Relaxed structures from a DFT study of SiMe3(NEt2) adsorbed on bare β-Mo2N(001)

They can include metastable forms and reference structures, such as a clean host or a free molecule. Learned potentials proposed many of the starting structures, and made any amorphous part.

A slab (C7H19Mo64N33Si), relaxed in r2SCAN+rVV10 with the first 48 atoms held:
124
Lattice="12.0144 0 0 0 12.0144 0 0 0 27" pbc="T T F"
Mo 3.004 0 5
Mo 9.011 0 5
Mo 0 3.004 5
Mo 6.007 3.004 5
Mo 3.004 6.007 5
Mo 9.011 6.007 5
Mo 0 9.011 5
Mo 6.007 9.011 5
N 4.505 1.502 5.111
N 10.513 1.502 5.111
N 1.502 4.505 5.111
N 7.509 4.505 5.111
N 4.505 7.509 5.111
N 10.513 7.509 5.111
N 1.502 10.513 5.111
N 7.509 10.513 5.111
Mo 0 0 5.221
Mo 6.007 0 5.221
Mo 3.004 3.004 5.221
Mo 9.011 3.004 5.221
Mo 0 6.007 5.221
Mo 6.007 6.007 5.221
Mo 3.004 9.011 5.221
Mo 9.011 9.011 5.221
Mo 1.502 1.502 6.975
Mo 7.509 1.502 6.975
Mo 4.505 4.505 6.975
Mo 10.513 4.505 6.975
Mo 1.502 7.509 6.975
Mo 7.509 7.509 6.975
Mo 4.505 10.513 6.975
Mo 10.513 10.513 6.975
N 3.004 0 7.085
N 9.011 0 7.085
N 0 3.004 7.085
N 6.007 3.004 7.085
N 3.004 6.007 7.085
N 9.011 6.007 7.085
N 0 9.011 7.085
N 6.007 9.011 7.085
Mo 4.505 1.502 7.196
Mo 10.513 1.502 7.196
Mo 1.502 4.505 7.196
Mo 7.509 4.505 7.196
Mo 4.505 7.509 7.196
Mo 10.513 7.509 7.196
Mo 1.502 10.513 7.196
Mo 7.509 10.513 7.196
N 1.502 1.5 9.072
N 7.508 1.501 9.061
N 4.51 4.496 9.07
N 10.504 4.495 9.081
N 1.503 7.509 9.085
N 7.51 7.507 9.081
N 4.511 10.521 9.075
N 10.509 10.517 9.072
Mo -0.001 0 9.182
Mo 6.015 0.02 9.181
Mo 3.013 2.995 9.182
Mo 8.994 2.985 9.202
Mo 6.009 6.002 9.179
Mo 12.009 6.004 9.183
Mo 3.011 9.016 9.184
Mo 9.012 9.008 9.186
Mo 9.005 0.005 9.327
Mo 0.007 3.01 9.3
Mo 6.019 2.997 9.325
Mo 3 6.004 9.302
Mo 9.008 6.004 9.304
Mo 0.003 9.01 9.302
Mo 6.01 9.011 9.3
Mo 3.003 12.012 9.301
Mo 4.498 1.5 11.002
Mo 10.525 1.498 10.985
Mo 1.495 4.51 10.967
Mo 7.5 4.526 10.977
Mo 4.502 7.51 10.97
Mo 10.512 7.506 10.971
Mo 1.507 10.507 10.966
Mo 7.512 10.501 10.966
Mo 1.504 1.497 11.055
Mo 7.532 1.521 11.147
Mo 4.501 4.53 11.053
Mo 10.547 4.546 11.067
Mo 1.503 7.508 11.072
Mo 7.514 7.517 11.07
Mo 4.475 10.462 11.061
Mo 10.523 10.484 11.055
N 2.985 3.03 11.339
N 9.028 3.047 11.33
N 0.018 11.99 11.346
N 6.012 11.99 11.289
N 0.013 6.027 11.38
N 5.998 6.026 11.353
N 2.991 8.993 11.382
N 9.02 9.001 11.375
H 10.795 1.999 13.034
H 4.777 0.739 13.136
H 8.19 11.362 13.138
H 10.102 0.323 13.239
H 4.126 2.423 13.279
H 7.384 4.323 13.387
N 7.7 1.332 13.65
C 10.253 1.296 13.711
C 4.685 1.628 13.787
H 6.574 11.577 13.789
H 8.957 2.981 13.949
H 5.707 4.604 13.86
C 7.614 11.879 13.931
C 6.626 4.085 14.147
C 8.959 1.921 14.204
Si 6.334 2.251 14.404
H 10.973 1.148 14.519
H 4.048 1.287 14.609
H 6.984 4.545 15.074
H 8.931 1.852 15.297
H 7.941 10.295 15.312
C 8.13 11.369 15.271
H 9.205 11.512 15.38
H 7.635 11.829 16.124
C 6.272 2.016 16.268
H 5.919 1.026 16.559
H 5.54 2.738 16.647
H 7.213 2.216 16.783

A slab (C7H19Mo64N33Si), relaxed in r2SCAN+rVV10 with the first 48 atoms held:
124
Lattice="12.0144 0 0 0 12.0144 0 0 0 27" pbc="T T F"
Mo 3.004 0 5
Mo 9.011 0 5
Mo 0 3.004 5
Mo 6.007 3.004 5
Mo 3.004 6.007 5
Mo 9.011 6.007 5
Mo 0 9.011 5
Mo 6.007 9.011 5
N 4.505 1.502 5.111
N 10.513 1.502 5.111
N 1.502 4.505 5.111
N 7.509 4.505 5.111
N 4.505 7.509 5.111
N 10.513 7.509 5.111
N 1.502 10.513 5.111
N 7.509 10.513 5.111
Mo 0 0 5.221
Mo 6.007 0 5.221
Mo 3.004 3.004 5.221
Mo 9.011 3.004 5.221
Mo 0 6.007 5.221
Mo 6.007 6.007 5.221
Mo 3.004 9.011 5.221
Mo 9.011 9.011 5.221
Mo 1.502 1.502 6.975
Mo 7.509 1.502 6.975
Mo 4.505 4.505 6.975
Mo 10.513 4.505 6.975
Mo 1.502 7.509 6.975
Mo 7.509 7.509 6.975
Mo 4.505 10.513 6.975
Mo 10.513 10.513 6.975
N 3.004 0 7.085
N 9.011 0 7.085
N 0 3.004 7.085
N 6.007 3.004 7.085
N 3.004 6.007 7.085
N 9.011 6.007 7.085
N 0 9.011 7.085
N 6.007 9.011 7.085
Mo 4.505 1.502 7.196
Mo 10.513 1.502 7.196
Mo 1.502 4.505 7.196
Mo 7.509 4.505 7.196
Mo 4.505 7.509 7.196
Mo 10.513 7.509 7.196
Mo 1.502 10.513 7.196
Mo 7.509 10.513 7.196
N 1.505 1.498 9.076
N 7.505 1.494 9.075
N 4.506 4.508 9.08
N 10.514 4.505 9.084
N 1.508 7.512 9.076
N 7.503 7.517 9.071
N 4.509 10.511 9.059
N 10.508 10.514 9.079
Mo 12.011 0.003 9.183
Mo 3.001 3.006 9.184
Mo 9.012 2.997 9.182
Mo 0.009 6.007 9.185
Mo 6.003 6.013 9.186
Mo 3.019 9.016 9.172
Mo 9.001 9.019 9.189
Mo 6 11.991 9.195
Mo 9.013 0.003 9.306
Mo 0 3.003 9.307
Mo 6.006 3.002 9.3
Mo 3.003 6.005 9.303
Mo 9.014 6.009 9.301
Mo 0 9.012 9.3
Mo 6.002 9.022 9.329
Mo 3.017 12.011 9.324
Mo 4.511 1.527 10.963
Mo 10.514 1.501 10.97
Mo 1.505 4.506 10.973
Mo 7.514 4.504 10.968
Mo 4.514 7.501 10.972
Mo 10.518 7.505 10.971
Mo 1.48 10.507 10.956
Mo 7.52 10.511 11.003
Mo 1.494 1.513 11.06
Mo 7.529 1.544 11.059
Mo 4.5 4.49 11.068
Mo 10.503 4.51 11.072
Mo 1.461 7.483 11.064
Mo 7.53 7.48 11.054
Mo 4.484 10.52 11.135
Mo 10.539 10.512 11.067
N 6.007 0.028 11.324
N 2.979 8.998 11.296
N 9.034 8.994 11.348
N 0.003 0.011 11.375
N 2.995 3.003 11.378
N 9.023 3.011 11.379
N 6.018 5.986 11.358
N 12.005 5.987 11.377
H 5.274 8.189 12.929
H 7.001 9.615 13.103
H 7.755 11.269 13.197
H 2.22 11 13.284
H 3.276 0.368 13.452
H 5.628 1.417 13.547
H 2.875 8.914 13.693
N 4.213 10.518 13.711
C 7.24 10.468 13.762
C 4.824 8.067 13.936
C 3.037 11.415 13.901
H 4.354 7.085 14.017
C 3.813 9.161 14.197
H 7.971 10.099 14.485
C 5.689 0.99 14.554
H 5.679 8.087 14.616
Si 5.687 11.141 14.561
H 6.64 1.33 14.976
H 1.628 0.267 15.242
H 4.891 1.425 15.157
H 3.604 9.199 15.272
C 2.491 11.616 15.311
H 2.151 10.687 15.768
H 3.215 0.072 15.976
C 5.712 10.562 16.345
H 5.815 9.479 16.439
H 6.585 11.008 16.83
H 4.832 10.865 16.915

A slab (C7H19Mo64N33Si), relaxed in r2SCAN+rVV10 with the first 48 atoms held:
124
Lattice="12.0144 0 0 0 12.0144 0 0 0 27" pbc="T T F"
Mo 3.004 0 5
Mo 9.011 0 5
Mo 0 3.004 5
Mo 6.007 3.004 5
Mo 3.004 6.007 5
Mo 9.011 6.007 5
Mo 0 9.011 5
Mo 6.007 9.011 5
N 4.505 1.502 5.111
N 10.513 1.502 5.111
N 1.502 4.505 5.111
N 7.509 4.505 5.111
N 4.505 7.509 5.111
N 10.513 7.509 5.111
N 1.502 10.513 5.111
N 7.509 10.513 5.111
Mo 0 0 5.221
Mo 6.007 0 5.221
Mo 3.004 3.004 5.221
Mo 9.011 3.004 5.221
Mo 0 6.007 5.221
Mo 6.007 6.007 5.221
Mo 3.004 9.011 5.221
Mo 9.011 9.011 5.221
Mo 1.502 1.502 6.975
Mo 7.509 1.502 6.975
Mo 4.505 4.505 6.975
Mo 10.513 4.505 6.975
Mo 1.502 7.509 6.975
Mo 7.509 7.509 6.975
Mo 4.505 10.513 6.975
Mo 10.513 10.513 6.975
N 3.004 0 7.085
N 9.011 0 7.085
N 0 3.004 7.085
N 6.007 3.004 7.085
N 3.004 6.007 7.085
N 9.011 6.007 7.085
N 0 9.011 7.085
N 6.007 9.011 7.085
Mo 4.505 1.502 7.196
Mo 10.513 1.502 7.196
Mo 1.502 4.505 7.196
Mo 7.509 4.505 7.196
Mo 4.505 7.509 7.196
Mo 10.513 7.509 7.196
Mo 1.502 10.513 7.196
Mo 7.509 10.513 7.196
N 1.512 1.503 9.072
N 7.502 1.5 9.055
N 4.505 4.499 9.055
N 10.507 4.5 9.082
N 1.505 7.511 9.088
N 7.504 7.503 9.08
N 4.503 10.523 9.065
N 10.515 10.514 9.088
Mo 0.006 0.003 9.186
Mo 5.994 0.02 9.167
Mo 3.024 2.997 9.187
Mo 8.998 2.996 9.18
Mo -0.001 6.007 9.189
Mo 5.997 5.996 9.176
Mo 3.006 9.02 9.186
Mo 9.009 9.006 9.189
Mo 3.017 0.015 9.32
Mo 9.004 0 9.307
Mo 0.003 3.01 9.301
Mo 5.989 2.991 9.324
Mo 3.002 5.996 9.311
Mo 9.01 6.008 9.303
Mo 0.004 9.016 9.31
Mo 6.01 9.015 9.301
Mo 10.514 1.505 10.967
Mo 1.495 4.502 10.972
Mo 7.535 4.533 10.953
Mo 4.51 7.51 10.968
Mo 10.515 7.512 10.97
Mo 1.484 10.497 10.953
Mo 7.509 10.509 10.973
Mo 1.44 1.496 11.057
Mo 4.503 1.48 11.057
Mo 7.533 1.533 11.069
Mo 4.51 4.527 11.086
Mo 10.535 4.529 11.069
Mo 1.508 7.495 11.075
Mo 7.53 7.545 11.068
Mo 4.497 10.452 11.055
Mo 10.499 10.528 11.075
N 2.983 2.999 11.32
N 9.038 3.024 11.349
N 6.026 6.032 11.331
N 6.02 11.994 11.289
N 0.007 6.017 11.379
N 2.989 8.998 11.378
N 9.027 9.019 11.376
N 12.001 12.002 11.385
H 6.765 2.295 12.937
H 5.432 3.971 13.14
H 3.781 4.731 13.269
H 4.055 11.214 13.295
H 2.668 0.253 13.473
H 1.641 2.676 13.591
H 6.127 11.856 13.696
N 4.53 1.182 13.758
C 4.592 4.207 13.814
C 3.634 0.01 13.922
H 7.96 1.312 13.889
C 6.979 1.792 13.907
C 5.894 0.78 14.208
H 4.974 4.932 14.536
Si 3.922 2.65 14.611
H 7.027 2.619 14.618
C 2.059 2.669 14.604
H 1.726 3.597 15.08
H 1.609 1.841 15.154
H 2.78 10.582 15.239
H 5.892 0.571 15.284
C 3.434 11.452 15.32
H 4.368 11.118 15.773
H 2.955 0.149 15.994
C 4.514 2.663 16.391
H 5.599 2.757 16.474
H 4.08 3.536 16.887
H 4.211 1.781 16.956

A slab (C7H19Mo64N33Si), relaxed in r2SCAN+rVV10 with the first 48 atoms held:
124
Lattice="12.0144 0 0 0 12.0144 0 0 0 27" pbc="T T F"
Mo 3.004 0 5
Mo 9.011 0 5
Mo 0 3.004 5
Mo 6.007 3.004 5
Mo 3.004 6.007 5
Mo 9.011 6.007 5
Mo 0 9.011 5
Mo 6.007 9.011 5
N 4.505 1.502 5.111
N 10.513 1.502 5.111
N 1.502 4.505 5.111
N 7.509 4.505 5.111
N 4.505 7.509 5.111
N 10.513 7.509 5.111
N 1.502 10.513 5.111
N 7.509 10.513 5.111
Mo 0 0 5.221
Mo 6.007 0 5.221
Mo 3.004 3.004 5.221
Mo 9.011 3.004 5.221
Mo 0 6.007 5.221
Mo 6.007 6.007 5.221
Mo 3.004 9.011 5.221
Mo 9.011 9.011 5.221
Mo 1.502 1.502 6.975
Mo 7.509 1.502 6.975
Mo 4.505 4.505 6.975
Mo 10.513 4.505 6.975
Mo 1.502 7.509 6.975
Mo 7.509 7.509 6.975
Mo 4.505 10.513 6.975
Mo 10.513 10.513 6.975
N 3.004 0 7.085
N 9.011 0 7.085
N 0 3.004 7.085
N 6.007 3.004 7.085
N 3.004 6.007 7.085
N 9.011 6.007 7.085
N 0 9.011 7.085
N 6.007 9.011 7.085
Mo 4.505 1.502 7.196
Mo 10.513 1.502 7.196
Mo 1.502 4.505 7.196
Mo 7.509 4.505 7.196
Mo 4.505 7.509 7.196
Mo 10.513 7.509 7.196
Mo 1.502 10.513 7.196
Mo 7.509 10.513 7.196
N 1.506 1.493 9.069
N 7.5 1.491 9.082
N 4.506 4.504 9.081
N 10.514 4.505 9.085
N 1.508 7.517 9.075
N 7.506 7.514 9.072
N 4.504 10.512 9.062
N 10.513 10.511 9.072
Mo 3.006 2.998 9.179
Mo 9.005 3.001 9.183
Mo 0.008 6.012 9.184
Mo 6.009 6.004 9.186
Mo 3.012 9.031 9.182
Mo 9.01 9.011 9.182
Mo 0.01 12.006 9.181
Mo 5.99 11.996 9.203
Mo 9.017 0.007 9.3
Mo 6.004 3 9.304
Mo 12.01 3.001 9.301
Mo 3.006 6.007 9.3
Mo 9.014 6.006 9.301
Mo -0.001 9.008 9.301
Mo 6.001 9.016 9.327
Mo 3.016 12.008 9.325
Mo 4.495 1.521 10.978
Mo 10.505 1.506 10.966
Mo 1.498 4.507 10.97
Mo 7.509 4.502 10.971
Mo 4.508 7.497 10.966
Mo 10.518 7.503 10.966
Mo 1.494 10.512 11.001
Mo 7.521 10.508 10.985
Mo 1.496 1.527 11.052
Mo 7.543 1.542 11.067
Mo 4.511 4.514 11.07
Mo 10.514 4.504 11.072
Mo 1.472 7.459 11.062
Mo 7.518 7.481 11.055
Mo 4.529 10.532 11.147
Mo 10.514 10.508 11.055
N 6.025 0.042 11.33
N 11.995 0.026 11.339
N 3.008 8.986 11.29
N 9.029 8.986 11.345
N 2.994 3.023 11.351
N 9.023 3.024 11.38
N 6.017 5.998 11.375
N 12.002 5.99 11.382
H 7.798 10.985 13.035
H 1.774 9.774 13.135
H 5.175 8.357 13.15
H 7.09 9.314 13.244
H 1.121 11.457 13.29
H 4.421 1.319 13.366
N 4.696 10.347 13.651
C 7.249 10.288 13.714
H 2.738 1.624 13.814
H 3.555 8.589 13.784
C 1.686 10.661 13.79
C 4.595 8.881 13.936
H 5.969 11.984 13.951
C 3.648 1.098 14.118
C 5.96 10.925 14.206
Si 3.339 11.284 14.397
H 7.968 10.136 14.521
H 1.057 10.315 14.616
H 4.001 1.566 15.042
H 4.893 7.3 15.326
C 5.092 8.373 15.283
H 5.931 10.855 15.299
H 6.168 8.507 15.404
H 4.591 8.841 16.128
C 3.277 11.079 16.264
H 2.916 10.097 16.572
H 2.553 11.813 16.632
H 4.221 11.279 16.774

The free adsorbate (C7H19NSi), relaxed in r2SCAN+rVV10:
28
C7H19NSi
Si -0.921 0.723 0.071
C -1.213 1.026 1.9
H -0.326 1.446 2.382
H -1.462 0.099 2.421
H -2.033 1.731 2.06
C -0.599 2.381 -0.735
H 0.32 2.841 -0.362
H -0.502 2.28 -1.818
H -1.415 3.079 -0.532
C -2.445 -0.066 -0.668
H -3.303 0.595 -0.531
H -2.69 -1.019 -0.195
H -2.332 -0.241 -1.74
C 2.676 0.376 -1.031
C 1.765 0.121 0.165
N 0.429 -0.317 -0.216
C 0.311 -1.739 -0.495
C 0.145 -2.607 0.751
H 3.676 0.673 -0.706
H 2.777 -0.52 -1.646
H 2.265 1.168 -1.659
H 2.23 -0.616 0.833
H 1.687 1.041 0.755
H -0.538 -1.903 -1.163
H 1.196 -2.067 -1.051
H 0.969 -2.456 1.451
H -0.783 -2.36 1.271
H 0.116 -3.668 0.491

A slab (C7H19Mo64N33Si), relaxed in rev-vdW-DF2 with the first 48 atoms held:
124
Lattice="12.0456 0 0 0 12.0456 0 0 0 27.0702" pbc="T T F"
Mo 3.012 0 5.013
Mo 9.034 0 5.013
Mo 0 3.012 5.013
Mo 6.023 3.012 5.013
Mo 3.012 6.023 5.013
Mo 9.034 6.023 5.013
Mo 0 9.034 5.013
Mo 6.023 9.034 5.013
N 4.517 1.506 5.124
N 10.54 1.506 5.124
N 1.506 4.517 5.124
N 7.529 4.517 5.124
N 4.517 7.529 5.124
N 10.54 7.529 5.124
N 1.506 10.54 5.124
N 7.529 10.54 5.124
Mo 0 0 5.235
Mo 6.023 0 5.235
Mo 3.012 3.012 5.235
Mo 9.034 3.012 5.235
Mo 0 6.023 5.235
Mo 6.023 6.023 5.235
Mo 3.012 9.034 5.235
Mo 9.034 9.034 5.235
Mo 1.506 1.506 6.993
Mo 7.529 1.506 6.993
Mo 4.517 4.517 6.993
Mo 10.54 4.517 6.993
Mo 1.506 7.529 6.993
Mo 7.529 7.529 6.993
Mo 4.517 10.54 6.993
Mo 10.54 10.54 6.993
N 3.012 0 7.103
N 9.034 0 7.103
N 0 3.012 7.103
N 6.023 3.012 7.103
N 3.012 6.023 7.103
N 9.034 6.023 7.103
N 0 9.034 7.103
N 6.023 9.034 7.103
Mo 4.517 1.506 7.215
Mo 10.54 1.506 7.215
Mo 1.506 4.517 7.215
Mo 7.529 4.517 7.215
Mo 4.517 7.529 7.215
Mo 10.54 7.529 7.215
Mo 1.506 10.54 7.215
Mo 7.529 10.54 7.215
N 1.51 1.497 9.097
N 7.523 1.497 9.107
N 4.518 4.516 9.106
N 10.541 4.517 9.109
N 1.51 7.535 9.102
N 7.525 7.533 9.099
N 4.517 10.54 9.092
N 10.54 10.538 9.099
Mo 3.013 3.008 9.201
Mo 9.03 3.009 9.204
Mo 0.006 6.026 9.205
Mo 6.024 6.02 9.207
Mo 9.032 9.034 9.207
Mo 3.019 9.053 9.212
Mo 0.01 12.038 9.207
Mo 6.009 12.03 9.226
Mo 9.039 0.005 9.319
Mo 6.02 3.008 9.323
Mo 12.042 3.009 9.321
Mo 3.013 6.023 9.32
Mo 9.037 6.022 9.321
Mo -0.001 9.032 9.32
Mo 6.015 9.039 9.345
Mo 3.021 12.038 9.343
Mo 4.509 1.525 11.012
Mo 10.533 1.51 11.007
Mo 1.502 4.519 11.01
Mo 7.529 4.514 11.011
Mo 4.522 7.514 11.003
Mo 10.546 7.523 11.006
Mo 1.496 10.54 11.036
Mo 7.54 10.536 11.02
Mo 1.5 1.528 11.085
Mo 7.559 1.542 11.1
Mo 4.522 4.522 11.102
Mo 10.541 4.517 11.104
Mo 1.479 7.485 11.096
Mo 7.535 7.502 11.089
Mo 10.539 10.537 11.089
Mo 4.533 10.556 11.185
N 3.014 9.009 11.322
N 6.037 0.038 11.352
N 12.028 0.022 11.364
N 3.001 3.029 11.372
N 9.045 3.029 11.396
N 6.031 6.012 11.393
N 12.035 6.008 11.399
N 9.05 9.011 11.367
H 7.81 11.012 13.063
H 5.19 8.385 13.192
H 1.755 9.813 13.157
H 7.115 9.325 13.323
H 4.395 1.343 13.402
H 1.078 11.495 13.383
N 4.697 10.381 13.69
H 3.551 8.613 13.811
C 7.261 10.323 13.764
C 1.668 10.685 13.848
H 2.705 1.637 13.874
C 4.597 8.91 13.978
H 5.975 12.031 13.975
C 3.629 1.115 14.171
C 5.965 10.966 14.243
Si 3.327 11.323 14.449
H 7.988 10.207 14.583
H 1.057 10.294 14.679
H 3.992 1.587 15.099
C 5.077 8.393 15.334
H 5.932 10.91 15.345
H 4.901 7.308 15.355
H 6.154 8.55 15.486
H 4.54 8.836 16.182
C 3.279 11.123 16.327
H 2.922 10.134 16.646
H 2.551 11.863 16.701
H 4.235 11.331 16.83

A slab (C7H19Mo64N33Si), relaxed in vdW-DF2 with the first 48 atoms held:
124
Lattice="12.3616 0 0 0 12.3616 0 0 0 27.7803" pbc="T T F"
Mo 3.091 0 5.144
Mo 9.271 0 5.144
Mo 0 3.091 5.144
Mo 6.181 3.091 5.144
Mo 3.091 6.181 5.144
Mo 9.271 6.181 5.144
Mo 0 9.271 5.144
Mo 6.181 9.271 5.144
N 4.635 1.545 5.259
N 10.817 1.545 5.259
N 1.545 4.635 5.259
N 7.726 4.635 5.259
N 4.635 7.726 5.259
N 10.817 7.726 5.259
N 1.545 10.817 5.259
N 7.726 10.817 5.259
Mo 0 0 5.372
Mo 6.181 0 5.372
Mo 3.091 3.091 5.372
Mo 9.271 3.091 5.372
Mo 0 6.181 5.372
Mo 6.181 6.181 5.372
Mo 3.091 9.271 5.372
Mo 9.271 9.271 5.372
Mo 1.545 1.545 7.177
Mo 7.726 1.545 7.177
Mo 4.635 4.635 7.177
Mo 10.817 4.635 7.177
Mo 1.545 7.726 7.177
Mo 7.726 7.726 7.177
Mo 4.635 10.817 7.177
Mo 10.817 10.817 7.177
N 3.091 0 7.29
N 9.271 0 7.29
N 0 3.091 7.29
N 6.181 3.091 7.29
N 3.091 6.181 7.29
N 9.271 6.181 7.29
N 0 9.271 7.29
N 6.181 9.271 7.29
Mo 4.635 1.545 7.404
Mo 10.817 1.545 7.404
Mo 1.545 4.635 7.404
Mo 7.726 4.635 7.404
Mo 4.635 7.726 7.404
Mo 10.817 7.726 7.404
Mo 1.545 10.817 7.404
Mo 7.726 10.817 7.404
N 1.548 1.542 9.358
N 7.724 1.542 9.362
N 4.636 4.635 9.361
N 10.816 4.635 9.362
N 1.546 7.728 9.358
N 7.723 7.729 9.357
N 4.635 10.816 9.356
N 10.816 10.817 9.36
Mo 6.182 0 9.468
Mo 3.093 3.088 9.46
Mo 9.27 3.089 9.46
Mo 0.001 6.182 9.46
Mo 6.179 6.181 9.462
Mo 3.089 9.272 9.462
Mo 9.267 9.275 9.463
Mo 0.004 12.358 9.464
Mo 3.094 0 9.622
Mo 9.272 0 9.619
Mo 0 3.09 9.617
Mo 6.179 3.089 9.62
Mo 3.089 6.178 9.617
Mo 9.271 6.18 9.616
Mo 6.179 9.272 9.62
Mo 12.359 9.269 9.617
Mo 10.816 1.545 11.322
Mo 4.636 1.553 11.323
Mo 1.545 4.634 11.324
Mo 7.726 4.635 11.323
Mo 4.633 7.722 11.317
Mo 10.815 7.725 11.322
Mo 1.541 10.813 11.32
Mo 7.73 10.816 11.321
Mo 1.536 1.553 11.406
Mo 7.739 1.559 11.413
Mo 4.638 4.64 11.414
Mo 10.816 4.636 11.414
Mo 1.532 7.709 11.41
Mo 7.73 7.709 11.405
Mo 4.643 10.82 11.415
Mo 10.821 10.817 11.411
N 6.184 0.011 11.689
N 12.36 0.004 11.698
N 3.087 3.094 11.692
N 9.277 3.097 11.699
N 6.181 6.18 11.702
N 12.356 6.175 11.698
N 3.09 9.266 11.679
N 9.272 9.266 11.691
H 7.302 10.717 13.824
H 1.906 10.842 13.9
H 4.033 0.938 13.968
H 5.184 8.538 14.194
H 3.496 8.918 14.424
H 7.311 9.123 14.603
C 7.329 10.198 14.792
C 4.472 8.973 14.909
C 1.863 10.992 14.986
C 3.967 0.919 15.062
N 4.801 10.415 15.095
H 1.111 11.764 15.177
H 8.28 10.44 15.274
H 3.188 1.63 15.357
H 1.506 10.06 15.433
H 4.916 1.287 15.462
C 6.157 10.67 15.666
Si 3.543 11.537 15.666
H 6.258 11.748 15.815
H 4.191 7.072 15.912
C 4.457 8.098 16.182
H 5.432 8.068 16.673
H 6.258 10.21 16.661
H 3.722 8.459 16.907
C 3.436 11.589 17.564
H 2.702 12.334 17.886
H 3.132 10.624 17.979
H 4.394 11.859 18.016
